Relaxed structures: InAs0.875Sb0.125/AlSb on In0.75Al0.25As(001)

Each layer is strained to the substrate's lattice, and an alloy is one quasirandom cell.

A superlattice of the two layers (Al24As21In24Sb27), relaxed in r2SCAN:
96
Lattice="8.4584 0 0 0 8.4584 0 0 0 37.9709" pbc="T T T"
In 0.101 4.232 0.726
In 4.126 4.231 0.721
In 4.234 8.452 0.831
In 8.457 8.455 0.839
As 2.117 4.235 2.388
Sb 6.339 4.236 2.361
As 2.121 8.451 2.391
As 6.342 8.452 2.401
In 2.129 2.112 3.944
In 6.33 2.042 4.027
In 2.116 6.345 3.967
In 6.343 6.417 4.05
As 0.021 2.103 5.512
As 4.209 2.103 5.562
As 0.021 6.355 5.566
As 4.209 6.355 5.571
In 0.011 0.027 7.097
In 4.219 0.002 7.136
In 0.003 4.202 7.082
In 4.23 4.227 7.12
As 2.097 0.028 8.663
As 6.363 0.025 8.665
As 2.098 4.203 8.668
As 6.364 4.203 8.665
In 6.432 6.343 10.182
In 2.037 6.358 10.163
In 2.114 2.101 10.26
In 6.346 2.114 10.277
As 0.013 2.095 11.83
As 4.217 2.082 11.834
As 0.017 6.372 11.822
Sb 4.222 6.362 11.838
In 0.078 4.235 13.341
In 0.002 0.004 13.436
In 4.133 4.13 13.444
In 4.235 0.084 13.539
As 2.09 0.02 15.046
As 2.077 4.212 15.044
Sb 6.366 4.216 15.05
As 6.375 0.025 15.058
In 2.084 2.114 16.627
In 2.112 6.347 16.589
In 6.371 2.036 16.727
In 6.342 6.435 16.686
As 4.201 2.101 18.221
As 0.025 6.361 18.223
As 4.2 6.362 18.217
As 0.028 2.099 18.277
Al 4.224 4.231 19.529
Al 4.2 0.002 19.562
Al 0.003 4.242 19.551
Al 0.026 8.446 19.584
Sb 2.12 4.234 21.132
Sb 6.337 4.234 21.121
Sb 6.337 8.455 21.124
Sb 2.12 8.455 21.179
Al 2.115 2.127 22.727
Al 6.341 2.115 22.704
Al 2.119 6.332 22.736
Al 6.338 6.344 22.713
Sb 4.234 2.118 24.303
Sb 8.451 2.118 24.299
Sb 4.234 6.341 24.313
Sb 8.452 6.341 24.302
Al 4.23 0.002 25.889
Al 8.456 0.001 25.884
Al 4.232 4.226 25.892
Al 8.455 4.228 25.887
Sb 2.112 0.001 27.472
Sb 6.345 0.001 27.474
Sb 2.112 4.228 27.471
Sb 6.345 4.228 27.472
Al 2.113 2.115 29.059
Al 6.345 2.118 29.055
Al 2.114 6.342 29.057
Al 6.343 6.34 29.054
Sb 4.232 2.12 30.639
Sb 8.455 2.12 30.643
Sb 4.232 6.338 30.64
Sb 8.455 6.337 30.64
Al 4.243 0.001 32.212
Al 0.001 4.229 32.236
Al 4.228 4.228 32.235
Al 8.443 8.457 32.214
Sb 2.114 0.001 33.765
Sb 6.343 0.001 33.82
Sb 2.115 4.228 33.825
Sb 6.344 4.227 33.825
Al 2.115 2.084 35.38
Al 6.344 2.114 35.417
Al 6.345 6.344 35.412
Al 2.115 6.374 35.375
Sb 0.018 2.082 36.966
Sb 4.212 2.081 36.963
Sb 0.018 6.377 36.959
Sb 4.212 6.375 36.955
